Relaxed structures from a DFT study of the reaction AlMe2* → AlMe* + Me* (further dissociation; following AlMe3 → AlMe2* + Me*; the grafted Al is bonded to two O of the surface) on bare amorphous InGaZnO4

They can include metastable forms and reference structures, such as a clean host or a free molecule. Learned potentials proposed many of the starting structures, and made any amorphous part.

A slab (AlC3Ga12H15In12O51Zn12), relaxed in r2SCAN+rVV10 with the first 49 atoms held:
106
Lattice="10.829 0 0 0.3179 10.7511 0 0 0 25" pbc="T T F"
H 6.159 1.301 6.038
H 9.985 6.903 6
O 6.706 1.677 6.732
H 1.831 8.44 6.737
O 10.09 6.826 6.95
O 8.868 9.608 7.05
H 6.772 5.285 7.134
O 2.513 8.651 7.381
H 3.297 10.146 7.561
Zn 3.717 7.121 7.902
Zn 6.086 3.032 8.03
O 6.423 4.947 7.963
O 2.601 5.678 8.016
In 7.698 0.346 8.124
Zn 0.766 6.134 8.088
Ga 9.493 8.29 8.071
O 3.888 10.652 8.162
O 5.386 7.717 8.442
O 4.489 2.702 9.114
O 0.259 7.92 9.051
O 1.716 3.176 9.243
Zn 1.709 9.127 9.236
Ga 4.83 9.322 9.173
O 7.258 2.042 9.269
In 2.622 1.39 9.402
H 9.552 5.044 9.396
O 10.501 5.272 9.447
O 6.345 10.305 9.376
O 8.415 7.617 9.45
In 3.377 4.463 9.578
In 6.727 6.307 9.645
O 9.246 10.389 9.787
O 0.994 0.127 9.881
O 3.435 8.629 10.243
In 5.629 1.426 10.6
O 8.09 4.944 10.619
O 4.987 5.459 10.582
Ga 10.218 0.599 10.681
O 9.913 2.411 10.734
Zn 8.079 2.971 10.749
In 10.23 7.105 10.838
In 7.68 9.351 10.783
In 0.573 3.853 10.89
O 3.678 0.929 11.12
O 2.184 5.177 11.183
Zn 4.381 7.154 11.381
O 6.287 7.765 11.385
O 6.467 2.804 11.964
Zn 2.419 8.977 11.968
O 0.581 8.457 11.933
O 6.704 0.155 11.959
O 10.421 5.553 12.2
Zn 5.716 4.57 12.287
O 1.491 2.461 12.373
Ga 8.683 5.031 12.428
O 8.767 8.302 12.384
O 10.016 0.317 12.529
Ga 2.886 1.264 12.792
O 3.212 7.347 12.949
Ga 10.223 9.301 13.038
O 8.986 3.409 13.241
In 2.364 5.411 13.233
O 7.16 5.724 13.174
Ga 7.082 7.578 13.174
O 2.789 10.262 13.326
In 6.326 1.203 13.636
In 10.643 2.103 13.605
O 4.263 4.603 13.57
O 5.751 8.762 13.717
O 4.292 1.705 13.901
Zn 3.907 8.575 14.343
Ga 4.649 3.328 14.837
O 1.188 4.705 14.78
O 6.48 2.918 14.897
O 10.565 9.572 14.857
O 1.334 1.561 14.975
Ga 8.23 3.34 14.974
Zn 1.737 10.468 14.993
O 7.773 7.812 15.079
O 9.315 1.878 15.299
O 7.305 10.721 15.269
Zn 8.852 0.07 15.358
Ga 6.451 9.109 15.398
O 8.845 4.89 15.694
O 2.293 8.777 15.749
Zn 0.589 8.067 15.891
Ga 10.7 5.034 16.091
O 4.881 8.843 16.231
In 1.928 3.046 16.306
O 3.862 3.463 16.415
Ga 8.354 6.608 16.357
O 10.274 6.811 16.48
H 3.303 0.868 16.875
Al 3.427 9.066 17.205
O 0.419 3.868 17.325
C 2.809 0.246 17.634
H 1.744 0.516 17.704
H 6.31 6.348 17.822
C 7.339 6.656 18.011
H 3.142 6.663 18.082
H 7.32 7.663 18.431
C 3.042 7.664 18.517
H 3.257 0.531 18.591
H 7.783 5.982 18.743
H 2.03 7.728 18.933
H 3.722 7.697 19.374

A slab (AlC3Ga12H15In12O51Zn12), relaxed in r2SCAN+rVV10 with the first 49 atoms held:
106
Lattice="10.829 0 0 0.3179 10.7511 0 0 0 25" pbc="T T F"
H 6.159 1.301 6.038
H 9.985 6.903 6
O 6.706 1.677 6.732
H 1.831 8.44 6.737
O 10.09 6.826 6.95
O 8.868 9.608 7.05
H 6.772 5.285 7.134
O 2.513 8.651 7.381
H 3.297 10.146 7.561
Zn 3.717 7.121 7.902
Zn 6.086 3.032 8.03
O 6.423 4.947 7.963
O 2.601 5.678 8.016
In 7.698 0.346 8.124
Zn 0.766 6.134 8.088
Ga 9.493 8.29 8.071
O 3.888 10.652 8.162
O 5.386 7.717 8.442
O 4.489 2.702 9.114
O 0.259 7.92 9.051
O 1.716 3.176 9.243
Zn 1.709 9.127 9.236
Ga 4.83 9.322 9.173
O 7.258 2.042 9.269
In 2.622 1.39 9.402
H 9.552 5.044 9.396
O 10.501 5.272 9.447
O 6.345 10.305 9.376
O 8.415 7.617 9.45
In 3.377 4.463 9.578
In 6.727 6.307 9.645
O 9.246 10.389 9.787
O 0.994 0.127 9.881
O 3.435 8.629 10.243
In 5.629 1.426 10.6
O 8.09 4.944 10.619
O 4.987 5.459 10.582
Ga 10.218 0.599 10.681
O 9.913 2.411 10.734
Zn 8.079 2.971 10.749
In 10.23 7.105 10.838
In 7.68 9.351 10.783
In 0.573 3.853 10.89
O 3.678 0.929 11.12
O 2.184 5.177 11.183
Zn 4.381 7.154 11.381
O 6.287 7.765 11.385
O 6.467 2.804 11.964
Zn 2.419 8.977 11.968
O 0.582 8.456 11.933
O 6.704 0.155 11.958
O 10.421 5.554 12.2
Zn 5.718 4.571 12.284
O 1.491 2.457 12.365
Ga 8.683 5.032 12.428
O 8.767 8.301 12.385
O 10.016 0.315 12.529
Ga 2.884 1.263 12.794
O 3.214 7.351 12.952
Ga 10.224 9.298 13.039
O 8.984 3.408 13.238
In 2.366 5.415 13.232
O 7.161 5.724 13.174
Ga 7.083 7.577 13.175
O 2.793 10.258 13.329
In 6.326 1.204 13.635
In 10.642 2.106 13.598
O 4.265 4.607 13.565
O 5.753 8.759 13.719
O 4.293 1.706 13.9
Zn 3.907 8.581 14.348
Ga 4.65 3.333 14.832
O 1.19 4.705 14.775
O 6.481 2.919 14.896
O 10.567 9.568 14.859
O 1.337 1.56 14.958
Ga 8.231 3.338 14.973
Zn 1.729 10.466 14.986
O 7.774 7.812 15.085
O 9.318 1.878 15.296
O 7.308 10.723 15.267
Zn 8.855 0.07 15.355
Ga 6.454 9.111 15.398
O 8.846 4.889 15.689
O 2.291 8.788 15.773
Zn 0.593 8.067 15.905
Ga 10.702 5.026 16.084
O 4.879 8.865 16.228
In 1.932 3.034 16.303
O 3.86 3.475 16.408
Ga 8.358 6.606 16.359
O 10.28 6.804 16.482
H 3.315 0.905 16.804
Al 3.434 9.119 17.211
O 0.408 3.845 17.31
C 2.818 0.314 17.586
H 1.751 0.578 17.645
H 6.349 6.221 17.842
C 7.347 6.628 18.015
H 3.171 6.766 18.223
H 7.235 7.641 18.403
H 3.265 0.628 18.534
C 3.079 7.79 18.601
H 7.851 6.02 18.766
H 2.079 7.881 19.039
H 3.783 7.877 19.435

A slab (AlC3Ga12H15In12O51Zn12), relaxed in r2SCAN+rVV10 with the first 49 atoms held:
106
Lattice="10.829 0 0 0.3179 10.7511 0 0 0 25" pbc="T T F"
H 6.159 1.301 6.038
H 9.985 6.903 6
O 6.706 1.677 6.732
H 1.832 8.44 6.737
O 10.09 6.826 6.95
O 8.868 9.608 7.05
H 6.772 5.285 7.134
O 2.513 8.651 7.381
H 3.297 10.146 7.561
Zn 3.717 7.121 7.902
Zn 6.086 3.032 8.03
O 6.423 4.947 7.963
O 2.601 5.678 8.016
In 7.698 0.346 8.124
Zn 0.766 6.134 8.088
Ga 9.493 8.29 8.071
O 3.888 10.652 8.162
O 5.386 7.717 8.442
O 4.489 2.702 9.114
O 0.259 7.92 9.051
O 1.716 3.176 9.243
Zn 1.709 9.127 9.236
Ga 4.83 9.322 9.173
O 7.258 2.042 9.269
In 2.622 1.39 9.402
H 9.552 5.044 9.396
O 10.501 5.272 9.447
O 8.415 7.617 9.45
O 6.345 10.305 9.376
In 3.377 4.463 9.578
In 6.727 6.307 9.645
O 9.246 10.39 9.787
O 0.994 0.127 9.881
O 3.435 8.628 10.243
In 5.629 1.426 10.6
O 8.09 4.944 10.619
O 4.987 5.459 10.582
Ga 10.218 0.599 10.681
O 9.913 2.411 10.734
Zn 8.079 2.971 10.749
In 10.23 7.105 10.838
In 7.68 9.351 10.783
In 0.573 3.853 10.89
O 3.678 0.929 11.12
O 2.184 5.177 11.183
Zn 4.381 7.154 11.381
O 6.286 7.765 11.385
O 6.467 2.804 11.964
Zn 2.419 8.978 11.968
O 0.582 8.457 11.933
O 6.704 0.155 11.958
O 10.421 5.553 12.2
Zn 5.717 4.57 12.286
O 1.492 2.461 12.371
Ga 8.683 5.031 12.428
O 8.767 8.301 12.385
O 10.017 0.317 12.529
Ga 2.886 1.264 12.793
O 3.213 7.348 12.949
Ga 10.224 9.3 13.038
O 8.984 3.407 13.239
In 2.365 5.411 13.233
O 7.16 5.724 13.174
Ga 7.082 7.578 13.174
O 2.79 10.262 13.326
In 6.326 1.203 13.635
In 10.644 2.105 13.604
O 4.264 4.604 13.569
O 5.752 8.762 13.718
O 4.293 1.706 13.901
Zn 3.907 8.577 14.343
Ga 4.65 3.329 14.836
O 1.188 4.704 14.777
O 6.481 2.918 14.897
O 10.565 9.571 14.857
O 1.335 1.561 14.971
Ga 8.231 3.339 14.973
Zn 1.734 10.467 14.99
O 7.773 7.812 15.082
O 9.317 1.878 15.298
O 7.306 10.722 15.268
Zn 8.853 0.07 15.357
Ga 6.451 9.11 15.398
O 8.848 4.889 15.69
O 2.291 8.778 15.752
Zn 0.588 8.067 15.894
Ga 10.703 5.033 16.09
O 4.879 8.852 16.23
In 1.931 3.042 16.307
O 3.863 3.467 16.415
Ga 8.354 6.605 16.357
O 10.275 6.809 16.481
H 3.302 0.875 16.863
Al 3.425 9.077 17.205
O 0.421 3.867 17.324
C 2.801 0.259 17.623
H 1.735 0.525 17.68
H 6.323 6.279 17.825
C 7.339 6.632 18.01
H 3.138 6.682 18.107
H 7.277 7.642 18.419
C 3.047 7.688 18.532
H 3.239 0.552 18.583
H 7.81 5.985 18.749
H 2.041 7.761 18.959
H 3.738 7.726 19.38

A slab (AlC3Ga12H15In12O51Zn12), relaxed in r2SCAN+rVV10 with the first 49 atoms held:
106
Lattice="10.829 0 0 0.3179 10.7511 0 0 0 27.5" pbc="T T F"
H 6.159 1.301 6.038
H 9.985 6.903 6
O 6.706 1.677 6.732
H 1.831 8.44 6.737
O 10.09 6.826 6.95
O 8.868 9.608 7.05
H 6.772 5.285 7.134
O 2.513 8.651 7.381
H 3.297 10.146 7.561
Zn 3.717 7.121 7.902
Zn 6.086 3.032 8.03
O 6.423 4.947 7.963
O 2.601 5.678 8.016
In 7.698 0.346 8.124
Zn 0.766 6.134 8.088
Ga 9.493 8.29 8.071
O 3.888 10.652 8.162
O 5.386 7.717 8.442
O 4.489 2.702 9.114
O 0.259 7.92 9.051
O 1.716 3.176 9.243
Zn 1.709 9.127 9.236
Ga 4.83 9.322 9.173
O 7.258 2.042 9.269
In 2.622 1.39 9.402
H 9.552 5.044 9.396
O 10.501 5.272 9.447
O 6.345 10.305 9.376
O 8.415 7.617 9.45
In 3.377 4.463 9.578
In 6.727 6.307 9.645
O 9.246 10.389 9.787
O 0.994 0.127 9.881
O 3.435 8.629 10.243
In 5.629 1.426 10.6
O 8.09 4.944 10.619
O 4.987 5.459 10.582
Ga 10.218 0.599 10.681
O 9.913 2.411 10.734
Zn 8.079 2.971 10.749
In 10.23 7.105 10.838
In 7.68 9.351 10.783
In 0.573 3.853 10.89
O 3.678 0.929 11.12
O 2.184 5.177 11.183
Zn 4.381 7.154 11.381
O 6.287 7.765 11.385
O 6.467 2.804 11.964
Zn 2.419 8.977 11.968
O 0.582 8.457 11.933
O 6.703 0.155 11.959
O 10.422 5.554 12.2
Zn 5.717 4.571 12.285
O 1.491 2.459 12.368
Ga 8.683 5.032 12.428
O 8.767 8.301 12.385
O 10.015 0.316 12.529
Ga 2.885 1.263 12.793
O 3.213 7.349 12.951
Ga 10.224 9.299 13.038
O 8.984 3.408 13.239
In 2.365 5.412 13.232
O 7.16 5.724 13.174
Ga 7.083 7.577 13.174
O 2.791 10.26 13.327
In 6.326 1.205 13.635
In 10.642 2.105 13.601
O 4.265 4.606 13.566
O 5.752 8.759 13.719
O 4.292 1.706 13.901
Zn 3.907 8.574 14.348
Ga 4.65 3.332 14.834
O 1.189 4.704 14.777
O 6.48 2.919 14.897
O 10.566 9.57 14.858
O 1.335 1.56 14.965
Ga 8.231 3.339 14.973
Zn 1.734 10.467 14.989
O 7.774 7.812 15.083
O 9.316 1.878 15.297
O 7.306 10.722 15.267
Zn 8.853 0.07 15.356
Ga 6.453 9.11 15.398
O 8.846 4.89 15.69
O 2.293 8.784 15.765
Zn 0.591 8.069 15.9
Ga 10.702 5.03 16.087
O 4.88 8.855 16.231
In 1.931 3.038 16.304
O 3.861 3.474 16.41
Ga 8.357 6.606 16.359
O 10.279 6.807 16.481
H 3.314 0.891 16.82
Al 3.432 9.102 17.209
O 0.415 3.856 17.317
C 2.817 0.293 17.597
H 1.751 0.56 17.658
H 6.347 6.234 17.846
C 7.347 6.636 18.015
H 3.154 6.736 18.188
H 7.242 7.652 18.399
H 3.264 0.601 18.547
C 3.061 7.755 18.579
H 7.85 6.03 18.769
H 2.056 7.841 19.005
H 3.754 7.826 19.423

A slab (AlC3Ga12H15In12O51Zn12), relaxed in r2SCAN+rVV10 with the first 49 atoms held:
106
Lattice="10.829 0 0 0.3179 10.7511 0 0 0 27.5" pbc="T T F"
H 6.159 1.301 6.038
H 9.985 6.903 6
O 6.706 1.677 6.732
H 1.831 8.44 6.737
O 10.09 6.826 6.95
O 8.868 9.608 7.05
H 6.772 5.285 7.134
O 2.513 8.651 7.381
H 3.297 10.146 7.561
Zn 3.717 7.121 7.902
Zn 6.086 3.032 8.03
O 6.423 4.947 7.963
O 2.601 5.678 8.016
In 7.698 0.346 8.124
Zn 0.766 6.134 8.088
Ga 9.493 8.29 8.071
O 3.888 10.652 8.162
O 5.386 7.717 8.442
O 4.489 2.702 9.114
O 0.259 7.92 9.051
O 1.716 3.176 9.243
Zn 1.709 9.127 9.236
Ga 4.83 9.322 9.173
O 7.258 2.042 9.269
In 2.622 1.39 9.402
H 9.552 5.044 9.396
O 10.501 5.272 9.447
O 6.345 10.305 9.376
O 8.415 7.617 9.45
In 3.377 4.463 9.578
In 6.727 6.307 9.645
O 9.246 10.389 9.787
O 0.994 0.127 9.881
O 3.435 8.629 10.243
In 5.629 1.426 10.6
O 8.09 4.944 10.619
O 4.987 5.459 10.582
Ga 10.218 0.599 10.681
O 9.913 2.411 10.734
Zn 8.079 2.971 10.749
In 10.23 7.105 10.838
In 7.68 9.351 10.783
In 0.573 3.853 10.89
O 3.678 0.929 11.12
O 2.184 5.177 11.183
Zn 4.381 7.154 11.381
O 6.287 7.765 11.385
O 6.467 2.804 11.964
Zn 2.419 8.977 11.968
O 0.582 8.456 11.933
O 6.703 0.154 11.958
O 10.421 5.554 12.2
Zn 5.718 4.571 12.285
O 1.491 2.458 12.365
Ga 8.683 5.032 12.428
O 8.767 8.301 12.386
O 10.015 0.314 12.529
Ga 2.884 1.262 12.794
O 3.214 7.351 12.952
Ga 10.224 9.298 13.039
O 8.984 3.409 13.239
In 2.366 5.416 13.232
O 7.16 5.725 13.174
Ga 7.083 7.577 13.175
O 2.792 10.258 13.329
In 6.328 1.205 13.634
In 10.641 2.105 13.597
O 4.264 4.606 13.566
O 5.751 8.756 13.721
O 4.294 1.706 13.897
Zn 3.906 8.58 14.35
Ga 4.649 3.33 14.831
O 1.192 4.708 14.778
O 6.48 2.919 14.897
O 10.57 9.568 14.859
O 1.337 1.56 14.956
Ga 8.23 3.34 14.974
Zn 1.73 10.465 14.988
O 7.776 7.814 15.083
O 9.317 1.879 15.295
O 7.311 10.723 15.265
Zn 8.858 0.071 15.356
Ga 6.455 9.113 15.398
O 8.844 4.892 15.688
O 2.296 8.787 15.775
Zn 0.596 8.067 15.906
Ga 10.7 5.027 16.083
O 4.883 8.872 16.233
In 1.929 3.034 16.301
O 3.86 3.464 16.407
Ga 8.359 6.609 16.36
O 10.281 6.805 16.482
H 3.316 0.919 16.813
Al 3.438 9.129 17.213
O 0.404 3.843 17.308
C 2.815 0.321 17.586
H 1.748 0.584 17.643
H 6.343 6.251 17.839
C 7.346 6.644 18.014
H 3.183 6.785 18.25
H 7.247 7.659 18.401
H 3.256 0.629 18.539
C 3.09 7.813 18.618
H 7.84 6.031 18.767
H 2.09 7.905 19.056
H 3.794 7.91 19.451

A slab (AlC3Ga12H15In12O51Zn12), relaxed in r2SCAN+rVV10 with the first 49 atoms held:
106
Lattice="10.829 0 0 0.3179 10.7511 0 0 0 27.5" pbc="T T F"
H 6.159 1.301 6.038
H 9.985 6.903 6
O 6.706 1.677 6.732
H 1.831 8.44 6.737
O 10.09 6.826 6.95
O 8.868 9.608 7.05
H 6.772 5.285 7.134
O 2.513 8.651 7.381
H 3.297 10.146 7.561
Zn 3.717 7.121 7.902
Zn 6.086 3.032 8.03
O 6.423 4.947 7.963
O 2.601 5.678 8.016
In 7.698 0.346 8.124
Zn 0.766 6.134 8.088
Ga 9.493 8.29 8.071
O 3.888 10.652 8.162
O 5.386 7.717 8.442
O 4.489 2.702 9.114
O 0.259 7.92 9.051
O 1.716 3.176 9.243
Zn 1.709 9.127 9.236
Ga 4.83 9.322 9.173
O 7.258 2.042 9.269
In 2.622 1.39 9.402
H 9.552 5.044 9.396
O 10.501 5.272 9.447
O 6.345 10.305 9.376
O 8.415 7.617 9.45
In 3.377 4.463 9.578
In 6.727 6.307 9.645
O 9.246 10.389 9.787
O 0.994 0.127 9.881
O 3.435 8.629 10.243
In 5.629 1.426 10.6
O 8.09 4.944 10.619
O 4.987 5.459 10.582
Ga 10.218 0.599 10.681
O 9.913 2.411 10.734
Zn 8.079 2.971 10.749
In 10.23 7.105 10.838
In 7.68 9.351 10.783
In 0.573 3.853 10.89
O 3.678 0.929 11.12
O 2.184 5.177 11.183
Zn 4.381 7.154 11.381
O 6.287 7.765 11.385
O 6.467 2.804 11.964
Zn 2.419 8.977 11.968
O 0.566 8.494 11.873
O 6.571 0.08 11.956
O 10.428 5.546 12.194
Zn 5.719 4.57 12.306
O 1.515 2.471 12.417
Ga 8.709 4.99 12.442
O 8.755 8.31 12.44
O 9.988 0.317 12.512
Ga 2.933 1.269 12.821
O 3.259 7.362 12.945
Ga 7.099 7.553 13.112
Ga 10.253 9.313 13.069
O 9 3.35 13.228
In 2.398 5.417 13.238
O 7.202 5.724 13.205
O 2.85 10.248 13.287
In 6.508 1.249 13.606
In 10.678 2.003 13.644
O 4.283 4.565 13.602
O 4.41 1.652 13.878
O 5.904 8.491 14.128
Zn 4.005 8.679 14.209
Ga 4.71 3.257 14.844
O 1.256 4.814 14.839
O 10.847 9.519 14.784
O 6.566 2.937 14.932
O 1.433 1.472 14.981
Ga 8.329 3.366 14.999
Zn 1.812 10.314 15.024
O 7.728 10.691 14.954
O 9.46 1.975 15.394
O 8.179 7.893 15.491
O 8.975 4.933 15.63
Ga 6.862 9.194 15.566
O 3.185 9.241 15.862
Zn 9.016 0.259 15.991
In 1.914 3.091 16.198
Ga 10.803 5.197 16.192
Zn 9.995 8.541 16.188
O 3.887 3.274 16.414
Ga 8.312 6.39 16.618
O 10.193 6.793 16.9
O 5.834 9.468 16.998
Al 4.203 9.897 17.086
O 0.511 3.929 17.341
H 6.121 5.499 17.492
C 9.64 10.067 17.774
C 6.934 6.076 17.936
H 9.64 0.272 18.209
H 10.397 9.373 18.166
H 8.686 9.798 18.23
H 2.033 0.475 18.265
H 3.58 1.346 18.255
H 6.536 7.024 18.295
C 3.115 0.362 18.382
H 7.339 5.51 18.775
H 3.298 0.057 19.415

A slab (AlC3Ga12H15In12O51Zn12), relaxed in r2SCAN+rVV10 with the first 49 atoms held:
106
Lattice="10.829 0 0 0.3179 10.7511 0 0 0 27.5" pbc="T T F"
H 6.159 1.301 6.038
H 9.985 6.903 6
O 6.706 1.677 6.732
H 1.831 8.44 6.737
O 10.09 6.826 6.95
O 8.868 9.608 7.05
H 6.772 5.285 7.134
O 2.513 8.651 7.381
H 3.297 10.146 7.561
Zn 3.717 7.121 7.902
Zn 6.086 3.032 8.03
O 6.423 4.947 7.963
O 2.601 5.678 8.016
In 7.698 0.346 8.124
Zn 0.766 6.134 8.088
Ga 9.493 8.29 8.071
O 3.888 10.652 8.162
O 5.386 7.717 8.442
O 4.489 2.702 9.114
O 0.259 7.92 9.051
O 1.716 3.176 9.243
Zn 1.709 9.127 9.236
Ga 4.83 9.322 9.173
O 7.258 2.042 9.269
In 2.622 1.39 9.402
H 9.552 5.044 9.396
O 10.501 5.272 9.447
O 6.345 10.305 9.376
O 8.415 7.617 9.45
In 3.377 4.463 9.578
In 6.727 6.307 9.645
O 9.246 10.389 9.787
O 0.994 0.127 9.881
O 3.435 8.629 10.243
In 5.629 1.426 10.6
O 8.09 4.944 10.619
O 4.987 5.459 10.582
Ga 10.218 0.599 10.681
O 9.913 2.411 10.734
Zn 8.079 2.971 10.749
In 10.23 7.105 10.838
In 7.68 9.351 10.783
In 0.573 3.853 10.89
O 3.678 0.929 11.12
O 2.184 5.177 11.183
Zn 4.381 7.154 11.381
O 6.287 7.765 11.385
O 6.467 2.804 11.964
Zn 2.419 8.977 11.968
O 0.566 8.493 11.874
O 6.57 0.08 11.956
O 10.428 5.546 12.194
Zn 5.719 4.57 12.306
O 1.514 2.471 12.418
Ga 8.709 4.99 12.442
O 8.755 8.31 12.44
O 9.988 0.316 12.512
Ga 2.933 1.269 12.821
O 3.259 7.361 12.944
Ga 7.099 7.553 13.112
Ga 10.253 9.313 13.069
O 8.999 3.349 13.228
In 2.397 5.419 13.239
O 7.202 5.724 13.205
O 2.85 10.248 13.287
In 6.507 1.249 13.606
In 10.677 2.002 13.644
O 4.283 4.567 13.603
O 4.409 1.653 13.878
O 5.903 8.492 14.128
Zn 4.005 8.676 14.208
Ga 4.708 3.258 14.845
O 1.255 4.815 14.84
O 10.846 9.518 14.784
O 6.564 2.938 14.932
O 1.43 1.47 14.984
Ga 8.328 3.366 14.999
Zn 1.812 10.312 15.024
O 7.725 10.692 14.956
O 9.458 1.975 15.394
O 8.177 7.894 15.49
O 8.973 4.932 15.632
Ga 6.86 9.195 15.566
O 3.182 9.233 15.86
Zn 9.014 0.259 15.992
In 1.912 3.09 16.199
Ga 10.801 5.198 16.192
Zn 9.995 8.54 16.188
O 3.884 3.273 16.415
Ga 8.31 6.391 16.617
O 10.19 6.793 16.901
O 5.83 9.469 16.997
Al 4.196 9.888 17.086
O 0.509 3.93 17.342
H 6.087 5.558 17.467
C 9.64 10.067 17.774
C 6.929 6.076 17.932
H 9.626 0.276 18.209
H 2.02 0.47 18.249
H 10.408 9.385 18.165
H 8.69 9.786 18.231
H 3.577 1.32 18.293
H 6.574 7.023 18.337
C 3.098 0.34 18.389
H 7.312 5.454 18.74
H 3.251 0.011 19.419

A slab (AlC3Ga12H15In12O51Zn12), relaxed in r2SCAN+rVV10 with the first 49 atoms held:
106
Lattice="10.829 0 0 0.3179 10.7511 0 0 0 27.5" pbc="T T F"
H 6.159 1.301 6.038
H 9.985 6.903 6
O 6.706 1.677 6.732
H 1.831 8.44 6.737
O 10.09 6.826 6.95
O 8.868 9.608 7.05
H 6.772 5.285 7.134
O 2.513 8.651 7.381
H 3.297 10.146 7.561
Zn 3.717 7.121 7.902
Zn 6.086 3.032 8.03
O 6.423 4.947 7.963
O 2.601 5.678 8.016
In 7.698 0.346 8.124
Zn 0.766 6.134 8.088
Ga 9.493 8.29 8.071
O 3.888 10.652 8.162
O 5.386 7.717 8.442
O 4.489 2.702 9.114
O 0.259 7.92 9.051
O 1.716 3.176 9.243
Zn 1.709 9.127 9.236
Ga 4.83 9.322 9.173
O 7.258 2.042 9.269
In 2.622 1.39 9.402
H 9.552 5.044 9.396
O 10.501 5.272 9.447
O 6.345 10.305 9.376
O 8.415 7.617 9.45
In 3.377 4.463 9.578
In 6.727 6.307 9.645
O 9.246 10.389 9.787
O 0.994 0.127 9.881
O 3.435 8.629 10.243
In 5.629 1.426 10.6
O 8.09 4.944 10.619
O 4.987 5.459 10.582
Ga 10.218 0.599 10.681
O 9.913 2.411 10.734
Zn 8.079 2.971 10.749
In 10.23 7.105 10.838
In 7.68 9.351 10.783
In 0.573 3.853 10.89
O 3.678 0.929 11.12
O 2.184 5.177 11.183
Zn 4.381 7.154 11.381
O 6.287 7.765 11.385
O 6.467 2.804 11.964
Zn 2.419 8.977 11.968
O 0.604 8.429 11.935
O 6.498 0.014 12.028
Zn 5.799 4.563 12.16
O 10.425 5.52 12.196
O 1.429 2.434 12.371
O 8.76 8.282 12.373
O 10.049 0.257 12.513
Ga 8.71 4.932 12.453
Ga 2.816 1.259 12.731
O 3.18 7.269 12.884
Ga 10.241 9.247 13.065
In 2.43 5.331 13.189
O 7.189 5.666 13.168
Ga 7.139 7.516 13.22
O 9.025 3.326 13.316
O 3.159 10.203 13.262
O 4.362 1.846 13.523
O 4.42 4.762 13.622
In 10.696 1.927 13.68
In 5.551 0.088 13.81
O 5.736 8.595 14.081
Zn 3.854 8.284 14.357
Ga 4.907 3.281 14.503
O 1.36 4.458 14.689
O 1.583 1.377 14.918
O 10.476 9.413 14.854
Ga 8.267 3.127 15.016
O 7.86 7.583 15.072
O 6.498 2.604 15.275
Zn 2.933 10.57 15.314
O 9.445 1.748 15.385
O 7.358 10.438 15.378
Zn 9.186 10.711 15.367
O 4.505 0.229 15.715
Zn 0.869 8.143 15.66
O 2.624 8.704 15.73
O 8.996 4.676 15.767
Ga 6.617 8.791 15.829
Ga 10.884 4.883 16.006
In 2.136 2.959 16.108
O 10.611 6.698 16.09
O 4.173 2.956 16.223
Ga 8.71 6.508 16.289
Al 5.383 1.574 16.486
O 0.786 3.846 17.281
H 4.594 8.735 17.3
C 5.601 8.336 17.414
H 5.545 7.256 17.549
C 8.292 6.599 18.19
H 6.958 0.7 18.3
C 6.106 1.384 18.278
H 6.057 8.775 18.301
H 7.35 6.109 18.429
H 8.251 7.622 18.562
H 6.44 2.338 18.692
H 9.096 6.074 18.708
H 5.358 0.979 18.966

A slab (AlC3Ga12H15In12O51Zn12), relaxed in r2SCAN+rVV10 with the first 49 atoms held:
106
Lattice="10.829 0 0 0.3179 10.7511 0 0 0 27.5" pbc="T T F"
H 6.159 1.301 6.038
H 9.985 6.903 6
O 6.706 1.677 6.732
H 1.832 8.44 6.737
O 10.09 6.826 6.95
O 8.868 9.608 7.05
H 6.772 5.285 7.134
O 2.513 8.651 7.381
H 3.297 10.146 7.561
Zn 3.717 7.121 7.902
Zn 6.086 3.032 8.03
O 6.423 4.947 7.963
O 2.601 5.678 8.016
In 7.698 0.346 8.124
Zn 0.766 6.134 8.088
Ga 9.493 8.29 8.071
O 3.888 10.652 8.162
O 5.386 7.717 8.442
O 4.489 2.702 9.114
O 0.259 7.92 9.051
O 1.716 3.176 9.243
Zn 1.709 9.127 9.236
Ga 4.83 9.322 9.173
O 7.258 2.042 9.269
In 2.622 1.39 9.402
H 9.552 5.044 9.396
O 10.501 5.272 9.447
O 8.415 7.617 9.45
O 6.345 10.305 9.376
In 3.377 4.463 9.578
In 6.727 6.307 9.645
O 9.246 10.39 9.787
O 0.994 0.127 9.881
O 3.435 8.628 10.243
In 5.629 1.426 10.6
O 8.09 4.944 10.619
O 4.987 5.459 10.582
Ga 10.218 0.599 10.681
O 9.913 2.411 10.734
Zn 8.079 2.971 10.749
In 10.23 7.105 10.838
In 7.68 9.351 10.783
In 0.573 3.853 10.89
O 3.678 0.929 11.12
O 2.184 5.177 11.183
Zn 4.381 7.154 11.381
O 6.286 7.765 11.385
O 6.467 2.804 11.964
Zn 2.419 8.978 11.968
O 0.567 8.492 11.874
O 6.57 0.08 11.956
O 10.428 5.546 12.193
Zn 5.719 4.57 12.306
O 1.514 2.471 12.417
Ga 8.709 4.99 12.441
O 8.755 8.31 12.439
O 9.988 0.316 12.512
Ga 2.932 1.269 12.821
O 3.258 7.361 12.944
Ga 7.1 7.553 13.114
Ga 10.254 9.312 13.069
O 9 3.349 13.227
In 2.397 5.418 13.238
O 7.202 5.724 13.205
O 2.848 10.249 13.288
In 6.504 1.248 13.606
In 10.677 2.002 13.643
O 4.283 4.567 13.602
O 4.407 1.653 13.878
O 5.9 8.493 14.125
Zn 4.002 8.677 14.209
Ga 4.709 3.259 14.844
O 1.254 4.816 14.839
O 10.845 9.522 14.785
O 6.564 2.937 14.931
O 1.431 1.474 14.983
Ga 8.327 3.364 14.997
Zn 1.812 10.316 15.026
O 7.721 10.693 14.957
O 9.457 1.974 15.393
O 8.176 7.891 15.477
O 8.973 4.931 15.629
Ga 6.859 9.192 15.563
O 3.183 9.24 15.863
Zn 9.014 0.257 15.988
In 1.912 3.094 16.197
Ga 10.8 5.199 16.192
Zn 9.991 8.541 16.187
O 3.885 3.274 16.415
Ga 8.306 6.39 16.609
O 10.186 6.794 16.898
O 5.833 9.455 17
Al 4.202 9.883 17.092
O 0.509 3.933 17.342
H 6.084 5.556 17.459
C 9.618 10.06 17.772
C 6.923 6.08 17.922
H 9.613 0.266 18.209
H 3.556 1.333 18.243
H 10.369 9.367 18.177
H 8.657 9.794 18.215
H 2.034 0.423 18.321
H 6.564 7.029 18.319
C 3.122 0.339 18.4
H 7.306 5.465 18.735
H 3.354 0.055 19.429
